Relaxed point defects in SrNb4O6 (P4/mmm)

Each is one defect in a periodic cell, named by the atoms that it adds and removes. Nearby atoms may have rearranged, and its site needn't be the most stable one. Unless it was free, the lattice is the bulk crystal's, which may come from another functional.

One interstitial He atom (HeNb32O48Sr8), relaxed in r2SCAN with the lattice free:
89
Lattice="8.3493 0 0 8.3493 8.3493 0 -20.8733 -20.8733 16.2485" pbc="T T T"
O 2.087 0 0.013
O 6.262 0 0.013
Nb 2.087 2.087 0
Nb 6.262 2.087 0
O 8.349 2.087 0.013
Nb 6.262 6.262 0
O 8.349 6.262 0.013
Nb 10.437 6.262 0
O -2.099 -2.099 1.933
O 2.099 -2.099 1.933
O 2.099 2.099 1.933
O 6.251 2.099 1.933
Sr 0 0 2.02
Sr 4.175 0 2.024
Sr 4.175 4.175 2.028
Sr 8.349 4.175 2.024
O -2.092 -4.175 3.868
O 2.092 -4.175 3.868
O 0 -2.095 3.857
O 4.175 -2.092 3.868
O 2.095 0 3.857
O 6.254 0 3.857
O 4.175 2.092 3.868
O 8.349 2.095 3.857
Nb -2.089 -2.089 4.032
Nb 2.089 -2.089 4.032
Nb 2.089 2.089 4.032
Nb 6.26 2.089 4.032
Nb -4.175 -6.262 5.987
Nb 0 -6.259 5.978
Nb -2.088 -4.175 5.987
Nb 2.088 -4.175 5.987
Nb 0 -2.09 5.978
Nb 4.175 -2.088 5.987
O 0 0 5.999
Nb 2.09 0 5.978
Nb 6.259 0 5.978
O -4.175 -4.175 6.068
O 0 -4.175 6.058
O 4.175 0 6.058
He -8.349 -8.349 8.124
O -6.201 -8.349 8.124
O -2.149 -8.349 8.124
Nb -6.259 -6.259 8.124
O -4.175 -6.25 8.124
Nb -2.091 -6.259 8.124
O 0 -6.201 8.124
O -2.099 -4.175 8.124
O 2.099 -4.175 8.124
Nb -2.091 -2.091 8.124
O 0 -2.149 8.124
Nb 2.091 -2.091 8.124
O 4.175 -2.099 8.124
O -12.524 -12.524 10.181
O -8.349 -12.524 10.19
O -8.349 -8.349 10.25
O -4.175 -8.349 10.19
Nb -10.437 -12.524 10.262
Nb -6.262 -12.524 10.262
Nb -8.349 -10.439 10.271
Nb -4.175 -10.437 10.262
Nb -6.259 -8.349 10.271
Nb -2.09 -8.349 10.271
Nb -4.175 -6.262 10.262
Nb 0 -6.259 10.271
Nb -14.609 -14.609 12.216
Nb -10.439 -14.609 12.216
Nb -10.439 -10.439 12.216
Nb -6.26 -10.439 12.216
O -12.524 -14.606 12.381
O -8.349 -14.603 12.391
O -10.442 -12.524 12.381
O -6.257 -12.524 12.381
O -8.349 -10.445 12.391
O -4.175 -10.442 12.381
O -6.254 -8.349 12.391
O -2.095 -8.349 12.391
Sr -16.699 -16.699 14.229
Sr -12.524 -16.699 14.225
Sr -12.524 -12.524 14.221
Sr -8.349 -12.524 14.225
O -14.6 -14.6 14.316
O -10.448 -14.6 14.316
O -10.448 -10.448 14.316
O -6.251 -10.448 14.316
O -16.699 -18.786 16.236
O -14.611 -16.699 16.236
O -10.437 -16.699 16.236
O -8.349 -14.611 16.236

One interstitial H atom (HNb40O60Sr10), relaxed in r2SCAN with the lattice free:
111
Lattice="8.3449 -4.1724 0 4.1724 8.3449 0 0 0 16.2433" pbc="T T T"
O 6.24 -2.1 1.919
O 2.079 2.076 1.919
O 6.263 2.08 1.919
O 10.42 2.088 1.919
O 6.255 6.237 1.919
Sr 4.175 -0.021 2.009
Sr 8.328 0.001 2.009
Sr 4.176 4.172 2.009
Sr 8.338 4.162 2.022
Sr 12.499 4.153 2.009
O 8.336 -2.097 3.842
O 2.08 -0.012 3.842
O 6.251 -0.01 3.846
O 10.423 -0.008 3.842
O 4.167 2.077 3.842
O 8.337 2.077 3.849
O 6.252 4.163 3.849
O 10.424 4.162 3.849
O 4.165 6.249 3.846
O 8.338 6.248 3.849
Nb 6.25 -2.097 4.022
Nb 2.079 2.076 3.992
Nb 6.253 2.077 4.022
Nb 10.424 2.078 4.022
Nb 6.252 6.247 4.022
Nb 8.331 -2.097 5.968
Nb 2.08 -0.016 5.968
Nb 6.251 -0.01 5.971
Nb 10.423 -0.004 5.968
H 2.079 2.076 6
Nb 4.172 2.077 5.968
Nb 8.336 2.077 5.973
Nb 6.253 4.164 5.973
Nb 10.423 4.161 5.973
Nb 4.165 6.249 5.971
Nb 8.34 6.248 5.973
O 4.167 -0.011 6.058
O 8.336 -0.009 6.058
O 4.167 4.164 6.058
O 8.338 4.162 6.061
O 12.509 4.161 6.058
Nb 6.248 -2.096 8.107
O 8.335 -2.096 8.11
O 2.079 -0.013 8.11
O 6.251 -0.01 8.108
O 10.424 -0.007 8.11
Nb 2.079 2.076 8.121
O 4.168 2.076 8.11
Nb 6.255 2.076 8.107
O 8.34 2.076 8.108
Nb 10.424 2.08 8.107
O 6.251 4.161 8.108
O 10.425 4.164 8.108
O 4.165 6.249 8.108
Nb 6.251 6.245 8.107
O 8.336 6.249 8.108
Nb 8.339 -2.096 10.247
Nb 2.079 -0.009 10.247
O 4.165 -0.01 10.16
Nb 6.251 -0.01 10.246
O 8.338 -0.01 10.16
Nb 10.424 -0.011 10.247
Nb 4.164 2.076 10.247
Nb 8.337 2.077 10.245
O 4.165 4.162 10.16
Nb 6.252 4.163 10.245
O 8.338 4.162 10.16
Nb 10.424 4.162 10.245
O 12.51 4.163 10.16
Nb 4.165 6.249 10.246
Nb 8.339 6.248 10.245
Nb 6.251 -2.096 12.193
Nb 2.079 2.076 12.194
Nb 6.252 2.076 12.193
Nb 10.424 2.077 12.193
Nb 6.251 6.248 12.193
O 8.338 -2.096 12.37
O 2.079 -0.01 12.37
O 6.251 -0.01 12.368
O 10.424 -0.01 12.37
O 4.165 2.076 12.37
O 8.338 2.077 12.37
O 6.252 4.162 12.37
O 10.424 4.163 12.37
O 4.165 6.249 12.368
O 8.337 6.248 12.37
Sr 4.169 -0.013 14.195
Sr 8.333 -0.007 14.195
Sr 4.168 4.167 14.195
Sr 8.338 4.162 14.199
Sr 12.507 4.158 14.195
O 6.254 -2.09 14.298
O 2.079 2.076 14.299
O 6.249 2.07 14.298
O 10.43 2.074 14.298
O 6.245 6.251 14.298
Nb 6.253 -2.098 16.229
O 8.337 -2.097 16.234
O 2.08 -0.01 16.234
O 6.251 -0.01 16.238
O 10.423 -0.01 16.234
Nb 2.079 2.076 16.227
O 4.166 2.077 16.234
Nb 6.25 2.078 16.229
O 8.339 2.075 16.224
Nb 10.422 2.075 16.229
O 6.251 4.161 16.224
O 10.425 4.163 16.224
O 4.165 6.249 16.238
O 8.337 6.25 16.224
Nb 6.253 6.25 16.229

One interstitial B atom (BNb40O60Sr10), relaxed in r2SCAN with the lattice free:
111
Lattice="8.3517 -4.1758 0 4.1758 8.3517 0 0 0 16.3048" pbc="T T T"
Nb 6.268 -2.095 0.002
O 8.352 -2.093 0.021
O 2.091 -0.002 0.021
O 6.264 -0.002 0.006
O 10.437 -0.003 0.021
Nb 2.088 2.085 0.032
O 4.176 2.088 0.021
Nb 6.26 2.09 0.002
Nb 10.435 2.082 0.002
O 4.176 6.261 0.006
Nb 6.269 6.265 0.002
O 6.244 -2.095 1.934
O 6.284 2.09 1.934
O 10.436 2.106 1.934
O 6.268 6.241 1.934
Sr 4.185 -0.003 2.043
Sr 8.344 -0.002 2.043
O 2.088 2.085 1.95
Sr 4.177 4.182 2.043
Sr 8.352 4.173 2.04
Sr 4.176 8.341 2.043
O 8.349 -2.093 3.858
O 2.091 -0.006 3.858
O 6.264 -0.002 3.863
O 10.438 0.001 3.858
O 4.18 2.088 3.858
O 8.352 2.091 3.877
O 6.27 4.174 3.877
O 10.434 4.173 3.877
O 4.176 6.261 3.863
O 8.353 6.255 3.877
Nb 6.258 -2.094 4.042
Nb 2.088 2.085 4.046
Nb 6.271 2.089 4.042
Nb 10.437 2.092 4.042
Nb 6.267 6.255 4.042
Nb 4.188 -2.093 6.003
Nb 8.34 -2.094 5.976
Nb 2.092 -0.014 5.976
Nb 6.264 -0.002 5.986
Nb 10.436 0.009 5.976
Nb 4.188 2.089 5.976
Nb 8.34 2.088 6.003
Nb 6.267 4.185 6.003
Nb 10.437 4.162 6.003
Nb 4.176 6.261 5.986
O 4.178 -0.002 6.059
O 8.35 -0.003 6.059
O 4.176 4.175 6.059
O 8.352 4.173 6.081
O 4.176 8.347 6.059
Nb 2.088 2.085 8.032
Nb 6.264 -2.096 8.131
O 8.341 -2.094 8.11
O 2.092 -0.013 8.11
O 6.264 -0.002 8.139
O 10.437 0.008 8.11
O 4.187 2.089 8.11
Nb 6.264 2.091 8.131
O 8.351 2.086 8.145
Nb 10.434 2.085 8.131
O 6.265 4.175 8.145
O 10.439 4.172 8.145
O 4.176 6.261 8.139
Nb 6.27 6.261 8.131
O 8.353 6.26 8.145
O 4.183 -0.008 10.208
O 8.345 0.003 10.208
B 2.088 2.085 10.174
O 4.182 4.18 10.208
O 8.352 4.173 10.198
O 4.171 8.342 10.208
Nb 8.257 -2.095 10.29
Nb 2.093 -0.098 10.29
Nb 6.264 -0.002 10.295
Nb 10.436 0.093 10.29
Nb 4.272 2.09 10.29
Nb 8.347 2.091 10.294
Nb 6.27 4.178 10.294
Nb 10.434 4.169 10.294
Nb 4.176 6.261 10.295
Nb 8.357 6.256 10.294
Nb 6.262 -2.09 12.265
Nb 2.088 2.085 12.327
Nb 6.266 2.085 12.265
Nb 10.44 2.087 12.265
Nb 6.264 6.259 12.265
O 8.358 -2.092 12.425
O 2.09 0.003 12.425
O 6.264 -0.002 12.427
O 4.17 2.087 12.425
O 8.355 2.093 12.43
O 2.087 4.168 12.425
O 6.272 4.171 12.43
O 10.432 4.176 12.43
O 4.176 6.261 12.427
O 8.349 6.253 12.43
Sr 4.205 -0.023 14.288
Sr 8.323 0.018 14.288
Sr 12.507 4.144 14.288
Sr 4.197 4.203 14.288
Sr 8.352 4.173 14.262
O 6.278 -2.068 14.371
O 2.088 2.085 14.4
O 6.25 2.063 14.371
O 10.462 2.072 14.371
O 6.242 6.275 14.371
O 8.354 2.085 16.286
O 6.263 4.172 16.286
O 10.441 4.175 16.286
O 8.35 6.262 16.286

One interstitial C atom (CNb40O60Sr10, net moment 0.6 μB), relaxed in r2SCAN with the lattice free:
111
Lattice="8.3474 -4.1737 0 4.1737 8.3474 0 0 0 16.2929" pbc="T T T"
O 8.346 -2.097 0.007
O 2.085 -0.005 0.007
O 6.256 -0.007 -0.001
O 10.427 -0.01 0.007
Nb 2.082 2.079 0.017
O 4.166 2.082 0.007
O 4.169 6.253 -0.001
O 6.244 -2.099 1.928
O 2.082 2.079 1.939
O 6.268 2.084 1.928
O 10.425 2.092 1.928
O 6.261 6.241 1.928
Sr 4.176 -0.009 2.037
Sr 8.335 -0.006 2.037
Sr 4.171 4.174 2.037
Sr 8.343 4.166 2.033
Sr 4.167 8.333 2.037
O 8.34 -2.097 3.854
O 2.085 -0.01 3.854
O 6.256 -0.007 3.854
O 10.427 -0.005 3.854
O 4.172 2.082 3.854
O 8.341 2.084 3.867
O 6.261 4.168 3.867
O 10.425 4.164 3.867
O 8.345 6.248 3.867
O 4.169 6.253 3.854
Nb 6.252 -2.097 4.033
Nb 2.082 2.079 4.037
Nb 6.26 2.082 4.033
Nb 10.427 2.083 4.033
Nb 6.258 6.249 4.033
Nb 8.332 -2.098 5.975
Nb 2.086 -0.019 5.975
Nb 6.256 -0.007 5.979
Nb 10.426 0.004 5.975
Nb 4.18 2.083 5.975
Nb 8.331 2.084 5.993
Nb 6.26 4.178 5.993
Nb 10.425 4.154 5.993
Nb 8.355 6.249 5.993
Nb 4.169 6.253 5.979
O 4.171 -0.008 6.052
O 8.341 -0.007 6.052
O 4.17 4.168 6.052
O 8.343 4.166 6.07
O 4.169 8.338 6.052
Nb 2.082 2.079 8.02
Nb 6.263 -2.102 8.127
O 8.336 -2.097 8.106
O 2.085 -0.014 8.106
O 6.256 -0.007 8.128
O 10.427 -0.001 8.106
O 4.176 2.082 8.106
Nb 6.249 2.087 8.127
O 8.338 2.079 8.135
Nb 10.422 2.072 8.127
O 6.256 4.171 8.135
O 10.43 4.162 8.135
O 4.169 6.253 8.128
Nb 6.263 6.26 8.127
O 8.347 6.253 8.135
O 4.172 -0.009 10.195
O 8.34 -0.006 10.195
C 2.082 2.079 10.157
O 4.171 4.169 10.195
O 8.343 4.166 10.188
O 4.168 8.337 10.195
Nb 8.237 -2.098 10.274
Nb 2.086 -0.113 10.274
Nb 6.256 -0.007 10.278
Nb 10.426 0.098 10.274
Nb 4.275 2.083 10.274
Nb 8.339 2.084 10.283
Nb 6.26 4.17 10.283
Nb 10.425 4.162 10.283
Nb 8.347 6.249 10.283
Nb 4.169 6.253 10.278
Nb 6.261 -2.094 12.252
Nb 2.082 2.079 12.299
Nb 6.25 2.079 12.252
Nb 10.43 2.074 12.252
Nb 6.255 6.259 12.252
O 8.35 -2.097 12.409
O 2.085 -0.001 12.409
O 6.256 -0.007 12.415
O 4.162 2.082 12.409
O 8.343 2.087 12.418
O 2.079 4.159 12.409
O 6.264 4.166 12.418
O 10.422 4.166 12.418
O 8.343 6.245 12.418
O 4.169 6.253 12.415
Sr 8.343 4.166 14.235
Sr 4.194 -0.029 14.265
Sr 8.317 0.015 14.265
Sr 12.494 4.141 14.265
Sr 4.191 4.192 14.265
O 6.27 -2.079 14.356
O 2.082 2.079 14.361
O 6.242 2.064 14.356
O 10.445 2.065 14.356
O 6.241 6.267 14.356
Nb 6.259 -2.099 16.289
Nb 6.252 2.084 16.289
O 8.343 2.078 16.274
Nb 10.425 2.076 16.289
O 6.254 4.166 16.274
O 10.431 4.166 16.274
Nb 6.26 6.257 16.289
O 8.343 6.255 16.274

One interstitial Al atom (AlNb40O60Sr10), relaxed in r2SCAN with the lattice free:
111
Lattice="8.3632 -4.1816 0 4.1816 8.3632 0 0 0 16.295" pbc="T T T"
O 6.259 -2.103 1.922
O 2.096 2.067 1.922
O 6.271 2.097 1.922
O 10.471 2.085 1.922
O 6.274 6.264 1.931
Sr 4.175 -0.013 2.02
Sr 8.365 -0.009 1.995
Sr 4.192 4.177 2.02
Sr 8.361 4.181 2.02
Sr 4.187 8.346 2.02
O 8.364 -2.104 3.815
O 6.269 -0.008 3.815
O 8.365 2.087 3.815
O 2.097 4.172 3.815
O 2.096 -0.01 3.862
O 4.183 2.082 3.86
O 6.27 4.175 3.862
O 10.456 4.173 3.86
O 4.185 6.267 3.862
O 8.363 6.26 3.862
Nb 6.27 -2.1 4.028
Nb 2.093 2.078 4.028
Nb 6.273 2.086 4.028
Nb 10.46 2.083 4.028
Nb 6.274 6.264 4.043
Nb 8.369 -2.149 5.91
Nb 6.224 -0.013 5.91
Nb 8.361 2.132 5.91
Nb 2.142 4.177 5.91
Nb 2.097 -0.008 5.983
Nb 4.183 2.082 5.981
Nb 6.269 4.172 5.983
Nb 10.456 4.173 5.981
Nb 4.182 6.268 5.983
Nb 8.366 6.259 5.983
O 4.185 -0.011 6.114
O 4.182 4.175 6.114
O 8.362 4.171 6.114
O 4.186 8.356 6.114
O 8.365 -0.009 6.276
Nb 6.199 -2.153 8.141
O 4.171 -2.08 8.141
O 8.36 -1.894 8.141
O 2.073 -0.02 8.141
O 6.479 -0.004 8.141
Al 8.365 -0.009 8.141
O 10.25 -0.013 8.141
O 8.369 1.877 8.141
Nb 2.146 2.007 8.141
O 4.183 2.082 8.141
Nb 10.531 2.136 8.141
Nb 6.221 2.157 8.141
O 6.293 4.185 8.141
O 10.456 4.173 8.141
O 4.195 6.244 8.141
Nb 6.274 6.264 8.141
O 8.365 -0.009 10.007
O 4.185 -0.011 10.168
O 4.182 4.175 10.168
O 8.362 4.171 10.168
O 4.186 8.356 10.168
Nb 2.097 -0.008 10.299
Nb 4.183 2.082 10.301
Nb 6.269 4.172 10.299
Nb 10.456 4.173 10.301
Nb 4.182 6.268 10.299
Nb 8.366 6.259 10.299
Nb 8.369 -2.149 10.372
Nb 6.224 -0.013 10.372
Nb 8.361 2.132 10.372
Nb 2.142 4.177 10.372
Nb 6.274 6.264 12.24
Nb 6.27 -2.1 12.255
Nb 2.093 2.078 12.255
Nb 6.273 2.086 12.255
Nb 10.46 2.083 12.255
O 2.096 -0.01 12.42
O 4.183 2.082 12.422
O 6.27 4.175 12.42
O 10.456 4.173 12.422
O 4.185 6.267 12.42
O 8.363 6.26 12.42
O 8.364 -2.104 12.467
O 6.269 -0.008 12.467
O 8.365 2.087 12.467
O 2.097 4.172 12.467
Sr 4.175 -0.013 14.263
Sr 8.365 -0.009 14.287
Sr 4.192 4.177 14.263
Sr 8.361 4.181 14.263
Sr 4.187 8.346 14.263
O 6.259 -2.103 14.361
O 2.096 2.067 14.361
O 6.271 2.097 14.361
O 10.471 2.085 14.361
O 6.274 6.264 14.352
Nb 6.272 -2.103 16.289
O 8.363 -2.098 16.289
O 2.094 -0.013 16.289
O 6.276 -0.007 16.289
Nb 2.096 2.08 16.289
O 4.183 2.082 16.289
Nb 6.27 2.084 16.289
O 8.367 2.081 16.289
Nb 10.457 2.086 16.289
O 2.091 4.171 16.289
O 6.273 4.177 16.289
O 10.456 4.173 16.289
O 4.188 6.265 16.289
Nb 6.274 6.264 16.289
O 8.36 6.263 16.289

One interstitial N atom (NNb40O60Sr10, net moment 0.7 μB), relaxed in r2SCAN with the lattice free:
111
Lattice="8.3465 -4.1733 0 4.1733 8.3465 0 0 0 16.2817" pbc="T T T"
Nb 2.082 2.079 0.014
O 6.255 -2.093 1.928
O 2.082 2.079 1.933
O 6.256 2.078 1.928
O 10.43 2.08 1.928
O 6.254 6.252 1.928
Sr 4.178 -0.011 2.04
Sr 8.332 -0.004 2.04
Sr 4.172 4.176 2.04
Sr 8.342 4.166 2.036
Sr 4.165 8.329 2.04
O 8.341 -2.097 3.86
O 2.085 -0.009 3.86
O 6.255 -0.007 3.852
O 10.425 -0.006 3.86
O 4.17 2.082 3.86
O 8.338 2.083 3.858
O 6.259 4.17 3.858
O 10.424 4.162 3.858
O 8.346 6.248 3.858
O 4.169 6.252 3.852
Nb 6.255 -2.097 4.03
Nb 2.082 2.079 4.037
Nb 6.256 2.082 4.03
Nb 10.426 2.08 4.03
Nb 6.258 6.252 4.03
Nb 8.327 -2.098 5.983
Nb 2.086 -0.023 5.983
O 4.172 -0.009 6.047
Nb 6.255 -0.007 5.974
O 8.338 -0.006 6.047
Nb 10.425 0.008 5.983
Nb 4.184 2.083 5.983
Nb 8.327 2.084 5.985
O 4.171 4.169 6.047
Nb 6.26 4.18 5.985
Nb 10.423 4.151 5.985
O 12.513 4.162 6.047
Nb 8.356 6.247 5.985
Nb 4.169 6.252 5.974
O 8.342 4.166 6.064
Nb 2.082 2.079 7.954
Nb 6.266 -2.099 8.122
O 8.342 -2.096 8.108
O 2.084 -0.008 8.108
O 6.255 -0.007 8.124
O 10.426 -0.007 8.108
O 4.169 2.081 8.108
Nb 6.244 2.084 8.122
O 8.335 2.079 8.127
Nb 10.424 2.068 8.122
O 6.255 4.172 8.127
O 10.429 4.159 8.127
O 4.169 6.252 8.124
Nb 6.26 6.263 8.122
O 8.348 6.253 8.127
N 2.082 2.079 10.134
O 4.168 -0.002 10.19
O 8.342 -0.013 10.19
O 4.164 4.166 10.19
O 8.342 4.166 10.183
O 4.174 8.339 10.19
Nb 8.214 -2.099 10.266
Nb 2.086 -0.135 10.266
Nb 6.255 -0.007 10.274
Nb 10.424 0.12 10.266
Nb 4.296 2.084 10.266
Nb 8.337 2.079 10.274
Nb 6.255 4.171 10.274
Nb 10.429 4.16 10.274
Nb 4.169 6.252 10.274
Nb 8.347 6.253 10.274
Nb 6.264 -2.097 12.246
Nb 6.246 2.082 12.246
Nb 10.425 2.07 12.246
Nb 6.258 6.262 12.246
Nb 2.082 2.079 12.296
O 8.339 -2.098 12.403
O 2.085 -0.01 12.403
O 6.255 -0.007 12.411
O 10.425 -0.005 12.403
O 4.171 2.083 12.403
O 8.339 2.09 12.409
O 6.266 4.169 12.409
O 10.418 4.163 12.409
O 8.345 6.242 12.409
O 4.169 6.252 12.411
Sr 8.342 4.166 14.226
O 6.261 -2.088 14.347
Sr 4.193 -0.028 14.253
Sr 8.317 0.013 14.253
O 2.082 2.079 14.325
O 6.249 2.073 14.347
O 10.435 2.073 14.347
Sr 12.494 4.141 14.253
Sr 4.19 4.191 14.253
O 6.249 6.258 14.347
Nb 6.259 -2.098 16.279
O 8.348 -2.096 16.275
O 2.084 -0.002 16.275
O 6.255 -0.007 16.275
O 4.163 2.081 16.275
Nb 6.251 2.083 16.279
O 8.341 2.077 16.274
Nb 10.424 2.075 16.279
O 2.08 4.16 16.275
O 6.253 4.167 16.274
O 10.431 4.165 16.274
O 4.169 6.252 16.275
Nb 6.259 6.256 16.279
O 8.343 6.255 16.274

One interstitial S atom (Nb40O60SSr10), relaxed in r2SCAN with the lattice free:
111
Lattice="8.3885 -4.2146 0 4.1791 8.399 0 0 0 16.2555" pbc="T T T"
O 6.405 -2.131 1.925
O 2.206 1.882 1.941
O 6.328 2.102 1.932
O 10.228 2.335 1.871
O 6.423 6.173 1.92
Sr 4.176 -0.042 2.012
Sr 12.362 4.129 1.971
Sr 8.41 -0.219 2.096
Sr 4.324 3.973 2.143
Sr 8.326 4.25 2.27
O 2.101 4.137 3.842
O 4.189 6.245 3.835
O 8.414 -2.186 3.888
O 2.124 -0.07 3.898
O 6.323 -0.063 3.883
O 4.222 2.023 3.889
O 8.393 2.036 3.907
O 6.306 4.14 3.905
O 10.482 4.152 3.902
O 8.4 6.259 3.9
Nb 2.123 2.011 4.041
Nb 10.473 2.041 4.014
Nb 6.289 6.261 4.044
Nb 6.326 -2.144 4.063
Nb 6.319 2.022 4.061
Nb 8.408 -2.172 5.998
Nb 2.114 -0.061 6.002
Nb 6.31 -0.068 6.001
Nb 4.207 2.037 5.997
Nb 8.413 2.032 6.003
Nb 2.111 4.143 5.972
Nb 6.298 4.141 6
Nb 10.492 4.126 5.996
Nb 4.19 6.241 5.972
Nb 8.387 6.239 6.002
O 4.213 -0.061 6.082
O 8.408 -0.07 6.072
O 4.203 4.141 6.058
O 8.396 4.136 6.069
O 4.198 8.339 6.073
Nb 6.313 -2.168 8.125
O 8.408 -2.169 8.125
O 2.111 -0.058 8.125
O 6.311 -0.064 8.125
Nb 2.116 2.049 8.125
O 4.21 2.041 8.125
Nb 6.304 2.04 8.125
O 8.403 2.032 8.125
Nb 10.502 2.025 8.125
O 2.114 4.144 8.125
O 6.298 4.14 8.125
O 10.492 4.129 8.125
O 4.202 6.237 8.125
Nb 6.292 6.239 8.125
O 8.393 6.235 8.125
Nb 2.114 -0.061 10.249
O 4.213 -0.061 10.169
Nb 6.31 -0.068 10.249
O 8.408 -0.07 10.178
Nb 8.413 2.032 10.247
O 4.203 4.141 10.192
O 8.396 4.136 10.181
Nb 8.387 6.239 10.248
O 4.198 8.339 10.177
Nb 8.408 -2.172 10.253
Nb 4.207 2.037 10.253
Nb 2.111 4.143 10.278
Nb 6.298 4.141 10.251
Nb 10.492 4.126 10.254
Nb 4.19 6.241 10.278
Nb 6.326 -2.144 12.187
Nb 2.123 2.011 12.209
Nb 6.319 2.022 12.19
Nb 10.473 2.041 12.236
Nb 6.289 6.261 12.206
O 8.393 2.036 12.343
O 6.306 4.14 12.346
O 10.482 4.152 12.348
O 8.4 6.259 12.35
O 8.414 -2.186 12.362
O 2.124 -0.07 12.352
O 6.323 -0.063 12.367
O 4.222 2.023 12.362
O 2.101 4.137 12.408
O 4.189 6.245 12.415
Sr 8.326 4.25 13.981
Sr 4.324 3.973 14.107
Sr 8.41 -0.219 14.154
Sr 4.176 -0.042 14.238
O 6.405 -2.131 14.325
O 2.206 1.882 14.31
O 6.328 2.102 14.318
Sr 12.361 4.129 14.28
O 6.423 6.173 14.331
O 10.228 2.335 14.379
O 8.593 -2.335 16.253
Nb 6.111 -2.134 16.253
O 2.434 -0.132 16.253
O 6.051 -0.133 16.253
O 8.22 1.028 16.253
Nb 2.15 1.779 16.253
O 4.323 1.871 16.253
Nb 6.388 2.022 16.253
Nb 9.804 2.335 16.253
O 8.113 3.326 16.253
O 5.77 4.222 16.253
S 2.437 4.27 16.253
O 10.559 4.279 16.253
Nb 6.12 6.137 16.253
O 8.43 6.134 16.253
O 4.382 6.738 16.253

One interstitial P atom (Nb40O60PSr10), relaxed in r2SCAN with the lattice free:
111
Lattice="8.417 -4.1711 0 4.2209 8.367 0 0 0 16.2724" pbc="T T T"
O 6.144 -2.183 1.932
O 1.698 2.043 1.942
O 6.632 2.139 1.918
O 6.283 6.178 1.924
Sr 8.496 0.071 1.952
O 10.562 2.058 1.965
Sr 12.59 4.213 1.965
Sr 4.218 -0.114 2.143
Sr 8.582 4.17 2.088
Sr 4.112 4.279 2.133
O 4.18 2.068 3.841
O 8.361 -2.12 3.931
O 2.082 -0.038 3.875
O 6.286 -0.021 3.87
O 10.49 -0.018 3.893
O 8.427 2.075 3.925
O 6.289 4.157 3.904
O 10.523 4.163 3.914
O 4.196 6.248 3.909
O 8.397 6.241 3.906
Nb 2.034 2.054 4.017
Nb 6.324 2.076 4.015
Nb 6.291 6.235 4.045
Nb 6.282 -2.114 4.057
Nb 10.518 2.076 4.072
Nb 8.396 -2.111 6.01
Nb 2.078 -0.022 5.99
Nb 6.288 -0.013 5.988
Nb 10.5 -0.031 5.999
Nb 4.187 2.064 5.969
Nb 8.392 2.068 6.007
Nb 6.295 4.15 6
Nb 10.507 4.168 6.013
Nb 4.2 6.244 6.007
Nb 8.402 6.252 6.002
O 4.183 -0.023 6.06
O 8.393 -0.021 6.08
O 4.188 4.15 6.067
O 8.4 4.161 6.08
O 12.614 4.163 6.085
Nb 6.284 -2.108 8.131
O 8.395 -2.109 8.131
O 2.085 -0.029 8.131
O 6.283 -0.022 8.131
O 10.507 -0.023 8.131
Nb 2.09 2.058 8.131
O 4.186 2.062 8.131
Nb 6.281 2.065 8.131
O 8.393 2.067 8.131
Nb 10.501 2.065 8.131
O 6.291 4.156 8.131
O 10.506 4.162 8.131
O 4.191 6.242 8.131
Nb 6.297 6.249 8.131
O 8.401 6.255 8.131
O 4.183 -0.023 10.202
O 8.393 -0.021 10.182
O 4.188 4.15 10.195
O 8.4 4.161 10.182
Nb 10.507 4.168 10.249
O 12.614 4.163 10.178
Nb 8.396 -2.111 10.252
Nb 2.078 -0.022 10.272
Nb 6.288 -0.013 10.274
Nb 10.5 -0.031 10.264
Nb 4.187 2.064 10.294
Nb 8.392 2.068 10.256
Nb 6.295 4.15 10.263
Nb 4.2 6.244 10.255
Nb 8.402 6.252 10.261
Nb 6.282 -2.114 12.205
Nb 2.034 2.054 12.246
Nb 6.324 2.076 12.248
Nb 10.518 2.076 12.19
Nb 6.291 6.235 12.218
O 8.361 -2.12 12.332
O 8.427 2.075 12.338
O 10.523 4.163 12.348
O 2.082 -0.038 12.387
O 6.286 -0.021 12.392
O 10.49 -0.018 12.369
O 4.18 2.068 12.421
O 6.289 4.157 12.358
O 4.196 6.248 12.354
O 8.397 6.241 12.356
Sr 4.218 -0.114 14.12
Sr 4.112 4.279 14.13
Sr 8.582 4.17 14.174
O 6.144 -2.183 14.33
Sr 8.496 0.071 14.311
O 1.698 2.043 14.321
O 6.632 2.139 14.344
O 10.562 2.058 14.297
Sr 12.59 4.213 14.297
O 6.283 6.178 14.339
O 8.201 -2.301 16.267
Nb 6.325 -1.981 16.267
O 4.167 -1.626 16.267
O 1.856 -0.128 16.267
O 6.627 -0.107 16.267
O 10.47 0.024 16.267
O 8.599 1.895 16.267
Nb 1.984 1.974 16.267
P 4.251 2.023 16.267
Nb 10.631 2.044 16.267
Nb 6.682 2.391 16.267
O 4.996 3.595 16.267
O 10.452 4.088 16.267
O 7.305 4.278 16.267
O 4.192 6.237 16.267
Nb 6.419 6.321 16.267
